Relaxed structures from a DFT study of atomic Si adsorbed on Si-terminated C54-TiSi2(111)

They can include metastable forms and reference structures, such as a clean host or a free molecule. Learned potentials proposed many of the starting structures, and made any amorphous part.

A slab (Si49Ti24), relaxed in rev-vdW-DF2 with the first 30 atoms held:
73
Lattice="11.8869 0 0 -3.2621 11.4608 0 0 0 20" pbc="T T F"
Si 0.07 2.651 6
Si 6.014 2.651 6
Si 2.945 6.471 6
Si 8.889 6.471 6
Si -0.123 10.292 6
Si 5.82 10.292 6
Si 3.042 1.896 6.934
Si 8.986 1.896 6.934
Si -0.026 5.716 6.934
Si 5.917 5.716 6.934
Si 2.849 9.536 6.934
Si 8.792 9.536 6.934
Ti 5.072 0.384 7.256
Ti 11.016 0.384 7.256
Ti 2.004 4.204 7.256
Ti 7.947 4.204 7.256
Ti -1.065 8.024 7.256
Ti 4.879 8.024 7.256
Ti -0.968 3.448 8.19
Ti 4.975 3.448 8.19
Ti 1.907 7.269 8.19
Ti 7.85 7.269 8.19
Ti -1.162 11.089 8.19
Ti 4.782 11.089 8.19
Si 1.062 1.936 8.512
Si 7.005 1.936 8.512
Si 3.937 5.757 8.512
Si 9.88 5.757 8.512
Si 0.868 9.577 8.512
Si 6.812 9.577 8.512
Si 3.822 8.846 9.447
Si 4.001 1.201 9.465
Si 9.936 1.214 9.458
Si 0.929 5.026 9.458
Si 6.868 5.024 9.452
Si -2.139 8.85 9.45
Si 2.93 3.442 9.737
Si 8.863 3.457 9.714
Si 5.783 7.249 9.715
Si -0.151 7.269 9.729
Si 2.74 11.084 9.731
Si 8.669 11.1 9.74
Si 5.891 2.697 10.525
Si 2.829 6.499 10.538
Si 8.762 6.506 10.535
Si 5.691 10.351 10.535
Si -0.063 2.716 10.597
Si -0.204 10.316 10.673
Ti 7.699 8.784 11.05
Ti 1.98 1.182 11.143
Ti 7.931 1.188 11.135
Ti -1.088 5.031 11.104
Ti 4.873 4.994 11.127
Ti 1.848 8.792 11.098
Ti 4.954 0.434 11.887
Ti 10.878 0.444 11.944
Ti 7.828 4.25 11.887
Ti 1.877 4.282 11.886
Ti -1.186 8.087 11.9
Ti 4.755 8.069 11.888
Si 9.842 2.763 12.243
Si 6.71 6.549 12.25
Si -2.407 10.27 12.176
Si 3.794 2.737 12.281
Si 0.761 6.585 12.265
Si 3.62 10.366 12.275
Si 6.135 2.606 12.875
Si 3.094 6.431 12.897
Si 9.052 6.432 12.894
Si 5.962 10.211 12.893
Si 0.303 2.623 13.018
Si -0.284 10.908 13.159
Si 0.914 0.474 13.853

A slab (Si49Ti24), relaxed in rev-vdW-DF2 with the first 30 atoms held:
73
Lattice="11.8869 0 0 -3.2621 11.4608 0 0 0 20" pbc="T T F"
Si 0.07 2.651 6
Si 6.014 2.651 6
Si 2.945 6.471 6
Si 8.889 6.471 6
Si -0.123 10.292 6
Si 5.82 10.292 6
Si 3.042 1.896 6.934
Si 8.986 1.896 6.934
Si -0.026 5.716 6.934
Si 5.917 5.716 6.934
Si 2.849 9.536 6.934
Si 8.792 9.536 6.934
Ti 5.072 0.384 7.256
Ti 11.016 0.384 7.256
Ti 2.004 4.204 7.256
Ti 7.947 4.204 7.256
Ti -1.065 8.024 7.256
Ti 4.879 8.024 7.256
Ti -0.968 3.448 8.19
Ti 4.975 3.448 8.19
Ti 1.907 7.269 8.19
Ti 7.85 7.269 8.19
Ti -1.162 11.089 8.19
Ti 4.782 11.089 8.19
Si 1.062 1.936 8.512
Si 7.005 1.936 8.512
Si 3.937 5.757 8.512
Si 9.88 5.757 8.512
Si 0.868 9.577 8.512
Si 6.812 9.577 8.512
Si -2.14 8.847 9.447
Si 3.997 1.205 9.456
Si 9.95 1.202 9.462
Si 0.918 5.018 9.454
Si 6.868 5.02 9.461
Si 3.83 8.852 9.454
Si 8.865 3.444 9.73
Si 2.921 3.455 9.735
Si -0.174 7.268 9.692
Si 2.713 11.073 9.745
Si 8.677 11.087 9.724
Si 5.812 7.269 9.751
Si -0.056 2.711 10.545
Si 5.882 2.682 10.545
Si 2.845 6.5 10.538
Si 8.754 6.511 10.529
Si 5.704 10.335 10.537
Si -0.217 10.364 10.664
Ti 1.793 8.773 11.007
Ti 1.971 1.204 11.071
Ti 7.944 1.196 11.128
Ti -1.101 5.001 11.116
Ti 4.869 4.997 11.15
Ti 7.759 8.822 11.122
Ti 4.916 0.419 11.935
Ti 10.936 0.44 11.897
Ti 7.813 4.247 11.895
Ti 1.868 4.273 11.913
Ti -1.214 8.061 11.875
Ti 4.742 8.092 11.924
Si 0.769 6.566 12.135
Si -2.185 10.401 12.197
Si 3.806 2.722 12.263
Si 9.787 2.739 12.252
Si 6.685 6.549 12.27
Si 3.695 10.441 12.359
Si 0.245 2.598 12.91
Si 6.138 2.617 12.907
Si 3.1 6.407 12.947
Si 9.019 6.409 12.888
Si 6.082 10.197 12.882
Si 0.351 9.891 13.038
Si 2.546 8.792 13.648

A slab (Si49Ti24), relaxed in rev-vdW-DF2 with the first 30 atoms held:
73
Lattice="11.8869 0 0 -3.2621 11.4608 0 0 0 20" pbc="T T F"
Si 0.07 2.651 6
Si 6.014 2.651 6
Si 2.945 6.471 6
Si 8.889 6.471 6
Si -0.123 10.292 6
Si 5.82 10.292 6
Si 3.042 1.896 6.934
Si 8.986 1.896 6.934
Si -0.026 5.716 6.934
Si 5.917 5.716 6.934
Si 2.849 9.536 6.934
Si 8.792 9.536 6.934
Ti 5.072 0.384 7.256
Ti 11.016 0.384 7.256
Ti 2.004 4.204 7.256
Ti 7.947 4.204 7.256
Ti -1.065 8.024 7.256
Ti 4.879 8.024 7.256
Ti -0.968 3.448 8.19
Ti 4.975 3.448 8.19
Ti 1.907 7.269 8.19
Ti 7.85 7.269 8.19
Ti -1.162 11.089 8.19
Ti 4.782 11.089 8.19
Si 1.062 1.936 8.512
Si 7.005 1.936 8.512
Si 3.937 5.757 8.512
Si 9.88 5.757 8.512
Si 0.868 9.577 8.512
Si 6.812 9.577 8.512
Si 3.802 8.846 9.447
Si 4.007 1.203 9.462
Si 9.941 1.205 9.457
Si 0.925 5.02 9.461
Si 6.862 5.018 9.454
Si -2.113 8.852 9.454
Si 2.922 3.445 9.73
Si 8.864 3.455 9.735
Si 5.77 7.268 9.692
Si 2.734 11.087 9.725
Si 8.657 11.073 9.745
Si -0.132 7.269 9.751
Si -0.061 2.683 10.546
Si 5.888 2.711 10.545
Si 2.811 6.511 10.53
Si 8.788 6.499 10.537
Si -0.238 10.336 10.537
Si 5.727 10.364 10.661
Ti 7.737 8.773 11.008
Ti 2.002 1.197 11.129
Ti 7.915 1.204 11.071
Ti 4.844 5.001 11.116
Ti 1.815 8.822 11.123
Ti -1.074 4.997 11.15
Ti 4.993 0.441 11.897
Ti 10.86 0.419 11.936
Ti 1.87 4.247 11.896
Ti 7.812 4.274 11.912
Ti -1.201 8.092 11.925
Ti 4.73 8.062 11.876
Si 6.711 6.567 12.138
Si 3.76 10.402 12.198
Si 3.845 2.739 12.252
Si 9.749 2.722 12.264
Si 0.742 6.549 12.271
Si -2.244 10.444 12.358
Si 0.195 2.618 12.908
Si 6.19 2.598 12.909
Si 3.076 6.409 12.889
Si 9.042 6.409 12.946
Si 0.14 10.196 12.882
Si 6.29 9.894 13.035
Si 8.485 8.804 13.647
